Computed properties of Ba2BiAsO2Te3 (Cm)

This crystal was built from Ba2Bi2O2Te3 (C2/m; itself a constructed crystal) by replacing 50% of the Bi by Sc in an ordered pattern, then replacing Sc by As.

The geometry is from r2SCAN (VASP, 520 eV cutoff) under symmetry constraints. Single-point runs followed with the hybrid HSE06 (VASP). Values from PBEsol (VASP) follow a separate relaxation.

Computing times, on virtual CPUs of a shared Intel Xeon server
Method | k-points | One run
r2SCAN (VASP) | 7×7×7 | 4.3 min on 12 CPUs
PBEsol (VASP) | 7×7×7 | 2.5 min on 8 CPUs
HSE06 (VASP) | 4×4×4 | 15 min on 16 CPUs
One run is the wall time to compute the 9-atom cell from scratch, at fixed geometry with those k-points, plus any analysis of its bands, orbitals and charges, which differs between methods.

Spin-orbit coupling is left out of the properties listed below, though the crystal holds Bi and Te.

The crystal is monoclinic (Cm). Its primitive cell in JSON:
{"lattice_angstrom": [[0.0, -4.3188, 0.0], [-7.2567, 2.1594, 0.0131], [-1.8397, 2.1594, -8.4621]], "species": ["O", "O", "Te", "Te", "Te", "Ba", "Ba", "As", "Bi"], "fractional": [[0.6869, 0.0335, 0.3402], [0.3134, 0.9811, 0.6457], [0.0097, 0.014, 0.0054], [0.635, 0.5489, 0.7212], [0.3453, 0.4363, 0.2543], [0.895, 0.1899, 0.6001], [0.1093, 0.813, 0.4057], [0.6872, 0.2087, 0.1658], [0.3181, 0.7746, 0.8616]]}

At 0 K, the machine-learned potential MACE-MPA-0 finds a vibration that is very soft or unstable.

Method | Band gap (eV) | Formation energy (eV/atom) | Volume per atom (Å³) | Harmonic-mean hole mass (m_e)
r2SCAN | 1.14 | −1.518 | 29.48 | 0.32
HSE06 | 1.38 | n/a | n/a | n/a
PBEsol | 0.95 | −1.385 | 27.84 | 0.30

In r2SCAN the gap is indirect; the valence edge is mainly Te p.